Relaxed structures from a DFT study of an O vacancy holding one H in amorphous Ga-Zn oxide (Ga:Zn = 1:1)

They can include metastable forms and reference structures, such as a clean host or a free molecule. Learned potentials proposed many of the starting structures, and made any amorphous part.

A periodic cell (Ga36HO89Zn36, charge -1), relaxed in HSE06:
162
Lattice="12.6629 0 0 0 12.6629 0 0 0 12.6629" pbc="T T T"
O 10.292 4.202 -0.001
Zn 4 6.65 0.042
O 0.914 7.051 0.142
O 12.085 12.053 0.066
O 6.586 1.44 0.28
Ga 0.705 10.695 0.25
O 2.375 11.389 0.274
Zn 7.756 12.382 0.33
O 9.33 0.812 0.432
Zn 2.345 0.693 0.5
O 3.594 2.188 0.546
Ga 3.997 10.819 0.91
Ga 12.303 7.947 1.08
Ga 10.915 0.36 1.173
O 11.945 1.909 1.321
O 0.378 4.254 1.288
O 7.929 3.532 1.411
O 8.784 6.257 1.408
Ga 6.905 6.324 1.527
Ga 7.827 9.399 1.54
O 0.447 9.527 1.641
Ga 9.44 4.484 1.666
O 7.247 11.106 1.671
O 4.15 6.72 2.021
O 3.766 9.408 2.03
Ga 3.761 3.158 2.1
O 6.625 8.107 2.122
O 1.458 0.41 2.216
Zn 6.702 2.275 2.16
O 4.384 12.188 2.163
O 11.595 6.904 2.367
O 9.4 9.124 2.52
Ga 0.63 2.034 2.614
H 5.134 2.162 2.665
O 10.484 12.168 2.74
Ga 4.896 8.207 2.773
Zn 12.29 5.147 2.904
Zn 1.923 9.295 2.899
O 2.195 2.931 3.031
Ga 4.398 5.188 3.019
O 6.326 5.412 3.044
O 10.539 4.217 3.058
Zn 9.847 7.216 3.065
Zn 6.191 12.019 3.06
Ga 2.861 12.447 3.236
Ga 10.154 10.482 3.493
O 7.332 1.001 3.581
Zn 9.132 0.342 3.924
O 2.544 10.762 4.004
O 12.606 2.393 4.29
O 1.319 8.086 4.297
O 8.769 6.376 4.366
Ga 7.417 5.208 4.545
O 4.834 8.312 4.607
O 11.549 10.062 4.589
Zn 10.064 3.322 4.711
O 3.684 5.378 4.721
O 5.976 10.994 4.659
O 8.897 11.185 4.673
Zn 1.598 3.48 4.825
O 8.06 3.504 4.754
O 0.585 5.245 4.766
O 2.702 0.547 4.867
Zn 4.256 10.231 4.956
Zn 2.252 6.594 5.099
Ga 12.438 8.541 5.12
Ga 6.994 2.054 5.162
O 5.312 2.643 5.293
O 11.125 7.259 5.301
O 10.166 1.339 5.378
Zn 12.157 1.07 5.494
Ga 7.48 10.508 5.616
Zn 1.899 11.592 5.687
O 7.666 8.659 5.811
Zn 3.94 1.459 5.943
Zn 9.182 7.396 5.947
Ga 6.057 7.709 5.875
Ga 11.911 5.696 5.96
O 6.485 5.909 6.001
Zn 4.439 4.257 6.113
O 10.725 4.33 6.253
O 2.654 3.053 6.396
O 0.208 12.208 6.365
O 7.585 0.905 6.508
Zn 11.461 10.778 6.459
O 3.258 10.512 6.647
Ga 9.38 0.643 6.931
O 12.545 9.154 6.931
O 2.44 7.164 6.986
O 4.618 0.249 7.274
O 7.183 11.008 7.358
O 10.082 11.667 7.371
O 5.323 8.227 7.486
Zn 3.325 8.76 7.533
O 12.113 6.194 7.726
O 9.273 6.556 7.741
Ga 9.779 4.747 7.762
Ga 6.364 12.64 7.777
O 8.245 3.819 7.88
O 5.083 4.182 7.894
Zn 6.789 5.06 7.866
Ga 1.849 3.019 8.029
O 0.265 2.091 8.053
Zn 0.6 0.126 8.186
Ga 3.741 11.423 8.23
Ga 12.405 7.927 8.275
Ga 2.257 6.303 8.563
Zn 6.543 9.548 8.557
O 9.713 1.312 8.657
O 1.492 4.661 8.674
Zn 5.145 2.61 8.937
O 2.38 12.497 8.869
Zn 5.225 6.975 9.046
O 6.535 1.283 9.117
O 5.411 11.311 9.14
Zn 8.118 2.37 9.171
O 3.207 9.787 9.219
Zn 11.373 2.244 9.257
Ga 9.365 7.499 9.307
Zn 10.264 11.935 9.279
O 3.104 2.598 9.395
O 10.689 4.252 9.367
Zn 12.502 5.148 9.53
O 0.999 7.337 9.518
O 11.034 8.38 9.45
O 6.826 6.039 9.633
O 8.13 8.782 9.573
O 12.091 12.46 9.636
O 3.672 6.119 9.658
Ga 2.804 0.967 10.208
O 5.644 8.585 10.166
Zn 3.489 4.376 10.523
Ga 4.125 9.368 10.752
O 10.127 10.773 10.78
Ga 5.668 11.933 10.832
O 5.226 3.42 10.945
O 8.226 3.491 10.904
Ga 9.711 4.599 10.933
O 9.382 6.403 10.85
Ga 11.337 9.449 10.988
Zn 8.339 10.128 10.994
O 4.421 0.627 11.073
Zn 6.603 4.758 11.064
Zn 6.955 7.589 11.14
O 11.493 2.061 11.239
Zn 1.513 8.103 11.232
O 7.414 11.791 11.196
Ga 12.436 0.484 11.259
O 0.444 9.778 11.324
O 0.112 4.541 11.356
O 1.502 1.07 11.459
O 3.299 8.251 11.895
O 4.861 10.65 11.957
Ga 5.066 2.028 12.133
O 2.985 5.049 12.274
Zn 8.396 2.388 12.519
O 6.192 6.189 12.488
O 11.01 8.432 12.509
O 8.046 8.764 12.456
Ga 11.959 3.306 12.608
Ga 1.227 5.269 12.643
Zn 9.467 7.355 12.58

A periodic cell (Ga36O90Zn36), relaxed in r2SCAN:
162
Lattice="12.6629 0 0 0 12.6629 0 0 0 12.6629" pbc="T T T"
O 12.054 12.008 0.05
Zn 4.074 6.592 0.127
O 0.89 7.054 0.084
O 3.45 2.036 0.309
Ga 0.67 10.645 0.261
Zn 2.217 0.568 0.447
O 6.53 1.457 0.394
O 2.356 11.292 0.377
Zn 7.719 12.399 0.375
O 9.289 0.842 0.452
Ga 4.018 10.755 0.958
Ga 10.896 0.354 1.142
Ga 12.282 7.933 1.075
O 0.244 4.275 1.214
O 11.941 1.898 1.256
Ga 3.23 3.499 1.342
O 7.902 3.676 1.356
O 8.851 6.282 1.418
Ga 6.975 6.247 1.545
Ga 7.798 9.37 1.549
Ga 9.5 4.492 1.629
O 0.431 9.492 1.667
O 7.213 11.083 1.673
O 3.784 9.291 2.031
O 4.882 3.618 2.144
O 4.154 6.506 2.125
O 6.607 8.047 2.098
O 4.401 12.183 2.142
O 1.482 0.526 2.228
Zn 6.551 2.522 2.15
O 11.614 6.886 2.377
Ga 0.618 2.149 2.546
O 9.383 9.117 2.53
O 10.452 12.184 2.715
O 2.115 3.278 2.767
Ga 4.894 8.075 2.797
Zn 12.306 5.136 2.929
Zn 1.942 9.282 2.888
O 10.575 4.169 3.033
Zn 9.868 7.236 3.08
Zn 6.186 12.026 3.059
Ga 4.657 5.085 3.231
O 6.469 5.514 3.192
Ga 2.877 12.478 3.205
O 7.209 1.112 3.472
Ga 10.137 10.5 3.488
Zn 9.042 0.388 3.812
O 2.565 10.776 3.963
O 0.061 2.449 4.273
O 1.393 8.089 4.318
O 8.904 6.35 4.439
O 4.815 8.218 4.637
O 11.544 10.053 4.569
O 5.961 10.962 4.635
O 8.846 11.242 4.614
Zn 10.118 3.289 4.692
Zn 1.748 3.546 4.747
O 3.615 5.156 4.718
Ga 7.553 5.208 4.67
O 2.714 0.582 4.835
O 8.12 3.476 4.775
O 0.622 5.264 4.755
Zn 4.252 10.176 4.921
Ga 6.998 2.062 5.149
Zn 2.29 6.561 5.09
Ga 12.488 8.555 5.104
O 10.195 1.317 5.282
O 5.314 2.667 5.254
O 11.181 7.279 5.323
Zn 12.213 1.073 5.399
Ga 7.478 10.501 5.593
Zn 1.938 11.596 5.664
O 7.682 8.644 5.788
Zn 3.978 1.429 5.933
Ga 6.08 7.679 5.913
Ga 11.942 5.692 5.959
Zn 9.255 7.46 5.969
O 6.496 5.87 6.055
Zn 4.435 4.2 6.215
O 10.755 4.316 6.239
O 0.228 12.209 6.294
O 7.593 0.862 6.439
O 2.683 3.005 6.382
Zn 11.498 10.775 6.434
O 3.263 10.455 6.627
Ga 9.405 0.618 6.838
O 12.614 9.172 6.92
O 2.576 7.05 6.986
O 4.639 0.205 7.247
O 7.202 10.968 7.348
O 10.068 11.625 7.295
O 5.34 8.16 7.535
Zn 3.337 8.71 7.535
Ga 9.772 4.748 7.726
O 12.099 6.197 7.736
O 9.256 6.559 7.736
Ga 6.389 12.602 7.752
O 8.233 3.816 7.856
Zn 6.787 5.066 7.924
O 0.252 2.042 8.034
Ga 1.84 2.962 8.001
O 5.063 4.188 7.985
Zn 0.588 0.077 8.137
Ga 3.754 11.369 8.209
Ga 12.428 7.939 8.26
O 9.712 1.281 8.582
O 1.477 4.624 8.597
Ga 2.284 6.246 8.585
Zn 6.543 9.503 8.561
O 2.384 12.461 8.798
Zn 5.148 2.559 8.949
O 6.552 1.263 9.076
Zn 8.133 2.345 9.126
Zn 5.165 6.898 9.111
O 5.426 11.239 9.116
Zn 11.347 2.227 9.191
O 3.202 9.725 9.234
Zn 10.219 11.869 9.199
O 10.665 4.229 9.345
Ga 9.381 7.514 9.297
O 3.083 2.558 9.407
O 11.05 8.398 9.43
Zn 12.481 5.092 9.454
O 1.045 7.345 9.481
O 8.127 8.78 9.584
O 12.073 12.309 9.554
O 6.794 5.997 9.698
O 3.608 6.032 9.828
Ga 2.791 0.893 10.179
O 5.633 8.515 10.187
Zn 3.47 4.258 10.553
O 9.374 6.407 10.838
Ga 4.109 9.277 10.779
O 10.106 10.79 10.768
Ga 5.654 11.821 10.827
O 8.184 3.451 10.884
Ga 9.649 4.59 10.888
O 4.443 0.548 10.989
O 5.191 3.371 10.985
Ga 11.337 9.474 10.965
Zn 8.329 10.126 11.017
Zn 6.573 4.704 11.117
Zn 6.975 7.548 11.149
Ga 12.366 0.372 11.171
O 11.458 1.983 11.161
Zn 1.526 8.108 11.192
O 7.395 11.785 11.238
O 0.21 4.441 11.258
O 0.457 9.769 11.306
O 1.442 0.918 11.382
O 3.306 8.117 11.923
O 4.829 10.573 11.974
Ga 5.058 1.912 12.105
Zn 8.347 2.409 12.548
Ga 11.929 3.241 12.506
O 6.157 6.133 12.538
O 11.008 8.456 12.497
O 8.029 8.745 12.454
O 10.297 4.19 12.593
O 2.958 4.831 12.615
Ga 1.119 5.284 12.616
Zn 9.475 7.368 12.566

A periodic cell (Ga36HO89Zn36, charge +1), relaxed in r2SCAN:
162
Lattice="12.6629 0 0 0 12.6629 0 0 0 12.6629" pbc="T T T"
Zn 4.081 6.543 0.039
O 12.073 12.05 0.041
O 6.611 1.438 0.181
Ga 1.329 5.078 0.226
O 0.912 6.882 0.247
O 9.276 0.765 0.341
Ga 0.586 10.652 0.321
Zn 7.657 12.365 0.337
Zn 2.4 0.576 0.454
O 3.648 2.046 0.546
Ga 3.588 9.983 0.464
O 2.289 11.271 0.578
Ga 10.853 0.348 1.083
O 11.823 1.987 1.147
Ga 12.284 7.861 1.112
O 8.055 3.582 1.29
O 8.771 6.244 1.397
Ga 6.889 6.211 1.528
Ga 9.567 4.503 1.61
Ga 7.669 9.395 1.56
O 0.392 9.454 1.696
O 7.085 11.113 1.68
O 0.767 4.179 1.767
Zn 6.759 2.502 2.108
O 4.013 6.515 2.078
O 6.526 7.998 2.106
O 3.752 9.369 2.148
O 1.572 0.914 2.2
Ga 4.442 2.242 2.224
Ga 0.509 2.411 2.369
O 11.525 6.848 2.389
O 9.292 9.13 2.494
O 10.526 12.16 2.675
O 4.394 0.429 2.842
Ga 4.807 8.035 2.813
O 10.615 4.169 3.041
O 6.214 5.283 3.045
Zn 9.762 7.248 3.023
Zn 1.861 9.444 2.982
Zn 12.312 5.213 3.08
Zn 6.148 12.155 3.081
Ga 4.283 5.081 3.214
O 3.399 3.437 3.304
Ga 2.691 0.102 3.433
Ga 10.116 10.479 3.442
O 7.421 1.078 3.491
Zn 9.212 0.389 3.85
O 2.521 10.982 3.955
O 0.226 2.585 4.171
O 8.739 6.357 4.331
O 1.34 8.202 4.366
H 4.91 2.775 4.458
Ga 7.375 5.212 4.541
O 4.786 8.32 4.621
O 11.491 10.023 4.557
O 5.999 10.996 4.596
O 8.908 11.246 4.63
Zn 10.046 3.366 4.719
Zn 1.861 3.571 4.723
O 8.052 3.528 4.784
O 0.71 5.303 4.821
Zn 4.261 10.308 4.84
O 3.748 5.557 4.906
O 2.314 0.741 5.113
Ga 7.085 2.006 5.09
Zn 2.23 6.698 5.149
Ga 12.396 8.536 5.14
Zn 12.392 1.185 5.33
O 10.293 1.381 5.289
O 5.304 2.579 5.331
O 11.142 7.197 5.304
Ga 7.501 10.517 5.56
Zn 1.793 11.53 5.731
Ga 6.066 7.727 5.845
O 7.686 8.656 5.756
Zn 9.201 7.388 5.907
Ga 11.998 5.681 6
O 6.473 5.91 6.013
Zn 3.739 1.466 6.148
O 10.808 4.307 6.255
O 0.087 12.217 6.274
Zn 4.371 4.515 6.355
Zn 11.385 10.772 6.409
O 7.638 0.908 6.453
O 2.733 3.209 6.462
O 3.239 10.479 6.537
Ga 9.47 0.655 6.829
O 12.508 9.154 6.948
O 2.351 7.135 7.066
O 4.658 0.184 7.16
O 7.174 10.984 7.309
O 9.999 11.629 7.327
Zn 3.338 8.72 7.394
O 5.314 8.198 7.462
O 9.285 6.581 7.722
Ga 6.402 12.623 7.716
Ga 9.904 4.804 7.775
O 12.153 6.154 7.771
O 8.37 3.851 7.88
Zn 6.931 5.09 7.861
O 0.278 2.089 7.98
O 5.195 4.223 7.975
Zn 0.56 0.098 8.083
Ga 1.828 3.058 8.056
Ga 3.735 11.383 8.125
Ga 12.392 7.911 8.29
Zn 6.541 9.535 8.518
O 9.757 1.315 8.564
Ga 2.235 6.335 8.675
O 2.382 12.498 8.71
O 1.566 4.641 8.916
O 6.562 1.276 9.037
Zn 5.171 2.603 8.976
Zn 5.253 6.882 8.966
Zn 11.354 2.297 9.088
Zn 8.151 2.352 9.088
O 3.092 9.712 9.085
O 5.365 11.236 9.077
Zn 10.256 11.846 9.215
O 3.121 2.551 9.345
Ga 9.341 7.546 9.284
O 10.774 4.323 9.437
O 11.02 8.399 9.445
O 12.149 12.177 9.525
O 6.868 6.036 9.641
O 8.101 8.821 9.557
Zn 12.564 5.186 9.746
O 0.892 7.236 9.662
O 3.673 6.21 9.765
Ga 2.8 0.901 10.117
O 5.613 8.483 10.124
Zn 3.408 4.359 10.497
Ga 4.07 9.269 10.529
O 8.201 3.493 10.838
O 10.124 10.778 10.804
Ga 5.603 11.86 10.785
O 5.178 3.421 10.897
Ga 9.612 4.676 10.889
O 9.326 6.479 10.854
O 4.43 0.611 10.959
O 11.443 1.859 11.003
Zn 6.556 4.736 11.032
Ga 11.337 9.441 10.988
Zn 8.33 10.131 11.009
Ga 12.447 0.303 11.106
Zn 6.965 7.568 11.122
O 7.33 11.73 11.202
O 1.514 0.867 11.401
Zn 1.435 7.983 11.37
O 0.461 9.716 11.387
O 0.287 4.315 11.545
O 4.654 10.579 11.774
O 3.278 8.383 12.041
Ga 5.07 2 12.057
Ga 11.806 3.098 12.301
O 3.029 5.012 12.284
Zn 8.364 2.349 12.422
O 6.123 6.149 12.494
O 11.03 8.389 12.509
O 7.965 8.768 12.468
O 10.366 4.263 12.558
Zn 9.42 7.417 12.609

A periodic cell (Ga36HO89Zn36, charge +1), relaxed in HSE06:
162
Lattice="12.6629 0 0 0 12.6629 0 0 0 12.6629" pbc="T T T"
O 12.075 12.049 0.04
Zn 4.082 6.539 0.056
O 6.613 1.44 0.182
Ga 1.327 5.077 0.228
O 0.905 6.876 0.244
O 9.287 0.756 0.327
Ga 0.58 10.647 0.318
Zn 7.655 12.369 0.331
Zn 2.406 0.57 0.45
O 3.659 2.04 0.54
Ga 3.575 9.975 0.458
O 2.281 11.26 0.574
Ga 10.853 0.343 1.08
O 11.826 1.98 1.148
Ga 12.282 7.856 1.108
O 8.072 3.575 1.297
O 8.768 6.24 1.4
Ga 6.889 6.221 1.532
Ga 9.57 4.506 1.609
Ga 7.674 9.397 1.561
O 0.392 9.446 1.686
O 7.096 11.112 1.681
O 0.764 4.168 1.76
Zn 6.766 2.515 2.121
O 4.028 6.514 2.088
O 6.526 8.005 2.104
O 3.745 9.351 2.134
O 1.581 0.914 2.194
Ga 4.437 2.243 2.22
Ga 0.514 2.402 2.364
O 11.524 6.843 2.379
O 9.292 9.134 2.495
O 10.52 12.157 2.669
O 4.394 0.426 2.823
Ga 4.813 8.04 2.812
O 10.609 4.171 3.042
O 6.219 5.291 3.047
Zn 9.765 7.25 3.022
Zn 1.855 9.436 2.985
Zn 12.312 5.208 3.071
Zn 6.152 12.155 3.08
Ga 4.29 5.081 3.221
O 3.4 3.446 3.296
Ga 2.699 0.093 3.417
Ga 10.114 10.48 3.442
O 7.426 1.082 3.504
Zn 9.212 0.38 3.859
O 2.527 10.978 3.943
O 0.241 2.566 4.162
O 8.735 6.367 4.333
H 4.927 2.763 4.439
O 1.327 8.201 4.373
Ga 7.373 5.226 4.543
O 4.802 8.326 4.615
O 11.487 10.024 4.555
O 5.999 11.008 4.604
O 8.906 11.238 4.63
Zn 10.029 3.385 4.727
Zn 1.861 3.567 4.721
O 8.038 3.539 4.788
O 0.699 5.299 4.822
Zn 4.265 10.307 4.843
O 3.747 5.555 4.907
O 2.342 0.73 5.094
Ga 7.09 2.01 5.095
Ga 12.387 8.54 5.146
Zn 2.217 6.691 5.159
Zn 12.363 1.185 5.328
O 10.285 1.385 5.295
O 5.307 2.572 5.314
O 11.138 7.204 5.3
Ga 7.498 10.523 5.563
Zn 1.809 11.541 5.716
O 7.677 8.666 5.767
Zn 9.191 7.39 5.914
Ga 6.065 7.734 5.851
Ga 11.989 5.69 5.993
O 6.482 5.925 6.012
Zn 3.753 1.458 6.132
O 10.802 4.32 6.258
Zn 4.362 4.489 6.348
O 0.103 12.223 6.274
Zn 11.398 10.783 6.406
O 7.644 0.919 6.456
O 2.729 3.195 6.463
O 3.247 10.491 6.542
Ga 9.469 0.657 6.835
O 12.49 9.147 6.952
O 2.346 7.147 7.069
O 4.663 0.198 7.179
O 7.174 10.996 7.309
O 10.01 11.639 7.324
Zn 3.334 8.73 7.402
O 5.309 8.202 7.463
O 9.293 6.587 7.73
Ga 6.406 12.632 7.717
Ga 9.916 4.817 7.784
O 12.144 6.161 7.759
O 8.388 3.865 7.895
Zn 6.932 5.081 7.859
O 0.285 2.086 7.991
O 5.211 4.197 7.954
Zn 0.568 0.1 8.088
Ga 1.829 3.054 8.057
Ga 3.738 11.39 8.127
Ga 12.375 7.906 8.29
Zn 6.537 9.536 8.514
O 9.765 1.319 8.562
Ga 2.213 6.328 8.661
O 2.393 12.507 8.714
O 1.539 4.641 8.884
O 6.575 1.278 9.032
Zn 5.172 2.6 8.986
Zn 5.242 6.89 8.975
Zn 11.36 2.295 9.097
Zn 8.163 2.357 9.089
O 3.091 9.723 9.088
O 5.362 11.231 9.08
Zn 10.269 11.852 9.214
Ga 9.332 7.543 9.292
O 3.113 2.56 9.354
O 10.777 4.332 9.444
O 11.013 8.385 9.455
O 12.155 12.19 9.533
O 6.851 6.034 9.636
O 8.089 8.813 9.562
O 3.656 6.189 9.732
O 0.881 7.229 9.655
Zn 12.567 5.187 9.758
Ga 2.806 0.908 10.118
O 5.598 8.483 10.132
Zn 3.422 4.363 10.502
Ga 4.065 9.281 10.528
O 8.21 3.495 10.846
O 10.123 10.762 10.79
Ga 5.595 11.852 10.784
O 5.184 3.42 10.904
Ga 9.617 4.673 10.893
O 9.312 6.471 10.855
O 4.439 0.616 10.95
O 11.462 1.863 11.011
Zn 6.565 4.736 11.035
Ga 11.33 9.43 10.991
Zn 8.33 10.127 11.011
Ga 12.456 0.306 11.113
Zn 6.957 7.57 11.119
O 7.314 11.714 11.21
O 1.524 0.857 11.397
Zn 1.427 7.978 11.367
O 0.448 9.709 11.392
O 0.285 4.314 11.556
O 4.635 10.585 11.774
O 3.272 8.387 12.03
Ga 5.079 1.996 12.057
Ga 11.807 3.098 12.31
O 3.022 5.021 12.283
Zn 8.364 2.348 12.433
O 6.127 6.151 12.502
O 11.029 8.379 12.507
O 7.966 8.766 12.473
O 10.37 4.262 12.559
Zn 9.416 7.414 12.607

A periodic cell (Ga36HO89Zn36, charge +1), relaxed in r2SCAN:
162
Lattice="12.6629 0 0 0 12.6629 0 0 0 12.6629" pbc="T T T"
O 6.559 1.381 0.039
Zn 4.058 6.53 0.019
O 12.071 12.054 0.058
Ga 1.318 5.086 0.202
O 0.924 6.892 0.248
O 9.283 0.741 0.32
Ga 0.587 10.654 0.318
Zn 7.783 12.235 0.306
Zn 2.448 0.586 0.458
Ga 3.576 9.968 0.458
O 3.741 2.022 0.644
O 2.294 11.274 0.552
H 6.395 1.609 0.982
Ga 10.857 0.348 1.113
Ga 12.286 7.86 1.109
O 11.81 1.981 1.172
O 8.081 3.494 1.354
O 8.742 6.231 1.394
Ga 6.858 6.241 1.524
Ga 9.556 4.51 1.622
Ga 7.67 9.39 1.581
O 0.697 4.163 1.703
O 0.389 9.456 1.693
O 7.112 11.123 1.697
O 4.054 6.501 2.057
O 6.518 8.006 2.132
O 3.733 9.359 2.143
O 1.575 0.891 2.184
Ga 4.528 2.264 2.36
Ga 0.537 2.402 2.362
O 11.515 6.829 2.366
O 9.292 9.126 2.511
Zn 6.833 2.906 2.64
O 10.476 12.171 2.694
Ga 4.785 8.035 2.819
O 4.431 0.439 2.888
O 6.23 5.219 3.013
Zn 9.774 7.244 3.034
Zn 1.848 9.445 2.995
O 10.596 4.182 3.055
Zn 12.308 5.197 3.075
Zn 6.189 12.175 3.144
O 3.294 3.47 3.17
Ga 4.248 5.058 3.208
Ga 2.706 0.104 3.422
Ga 10.11 10.48 3.462
O 7.39 1.067 3.627
Zn 9.174 0.387 3.918
O 2.527 10.985 3.945
O 0.234 2.585 4.156
O 8.73 6.365 4.333
O 1.336 8.181 4.361
O 7.974 3.49 4.595
Ga 7.365 5.232 4.554
O 4.766 8.307 4.626
O 11.506 10.025 4.552
O 6.009 10.945 4.595
Zn 10.007 3.343 4.704
Zn 1.885 3.564 4.71
O 8.917 11.224 4.675
O 0.69 5.296 4.809
Zn 4.255 10.306 4.845
O 3.756 5.54 4.896
O 2.342 0.747 5.1
Ga 12.399 8.53 5.143
Ga 6.98 2.012 5.239
Zn 2.237 6.67 5.154
Zn 12.391 1.2 5.324
O 10.29 1.391 5.321
O 11.129 7.2 5.3
O 5.319 2.662 5.457
Ga 7.498 10.5 5.592
Zn 1.81 11.565 5.728
O 7.671 8.639 5.785
Zn 9.194 7.388 5.919
Ga 6.043 7.719 5.852
Zn 3.863 1.488 5.993
Ga 11.975 5.668 5.984
O 6.475 5.905 6.016
Zn 4.478 4.34 6.239
O 10.754 4.313 6.229
O 0.089 12.231 6.267
O 2.713 3.211 6.439
Zn 11.393 10.776 6.406
O 7.657 0.897 6.536
O 3.221 10.468 6.53
Ga 9.483 0.655 6.868
O 12.489 9.146 6.948
O 4.645 0.157 7.133
O 2.289 7.158 7.061
O 7.166 10.971 7.337
Zn 3.316 8.716 7.392
O 10.029 11.634 7.356
O 5.287 8.179 7.464
O 9.274 6.561 7.727
Ga 6.373 12.615 7.746
O 8.324 3.825 7.842
Ga 9.868 4.779 7.767
O 12.148 6.129 7.761
Zn 6.896 5.083 7.87
O 0.272 2.106 7.999
Ga 1.838 3.06 8.025
O 5.096 4.368 8.033
Zn 0.538 0.111 8.08
Ga 3.725 11.386 8.108
Ga 12.376 7.894 8.279
Zn 6.519 9.516 8.519
O 9.748 1.32 8.607
Ga 2.223 6.348 8.662
O 2.349 12.461 8.712
Zn 5.147 2.665 8.889
O 1.604 4.634 8.946
Zn 5.233 6.84 8.957
O 6.499 1.307 9.053
Zn 8.121 2.337 9.09
Zn 11.357 2.291 9.12
O 3.091 9.711 9.083
O 5.351 11.251 9.086
Zn 10.266 11.85 9.245
O 3.123 2.529 9.317
Ga 9.335 7.524 9.289
O 10.744 4.311 9.424
O 11.007 8.39 9.441
O 6.876 6.038 9.648
O 8.094 8.8 9.557
O 12.15 12.214 9.553
Zn 12.554 5.177 9.713
O 0.863 7.225 9.656
O 3.626 6.298 9.807
Ga 2.769 0.889 10.087
O 5.611 8.476 10.107
Zn 3.362 4.402 10.434
Ga 4.063 9.245 10.521
O 10.112 10.768 10.821
Ga 5.576 11.848 10.799
O 5.146 3.464 10.861
O 8.184 3.475 10.866
Ga 9.604 4.661 10.889
O 9.328 6.464 10.864
O 4.378 0.587 10.98
O 11.442 1.877 11.04
Zn 6.555 4.742 11.033
Ga 11.328 9.427 10.989
Zn 8.317 10.111 10.984
Ga 12.457 0.33 11.139
Zn 6.956 7.569 11.114
O 7.32 11.725 11.184
O 1.526 0.904 11.42
Zn 1.427 7.98 11.351
O 0.45 9.713 11.388
O 0.247 4.347 11.529
O 4.668 10.547 11.781
Ga 4.946 2.054 11.97
O 3.267 8.375 12.036
Ga 11.816 3.116 12.339
O 3.019 4.984 12.266
Zn 8.43 2.364 12.467
O 6.114 6.151 12.486
O 11.021 8.378 12.51
O 7.954 8.77 12.48
O 10.327 4.228 12.567
Zn 9.409 7.412 12.614
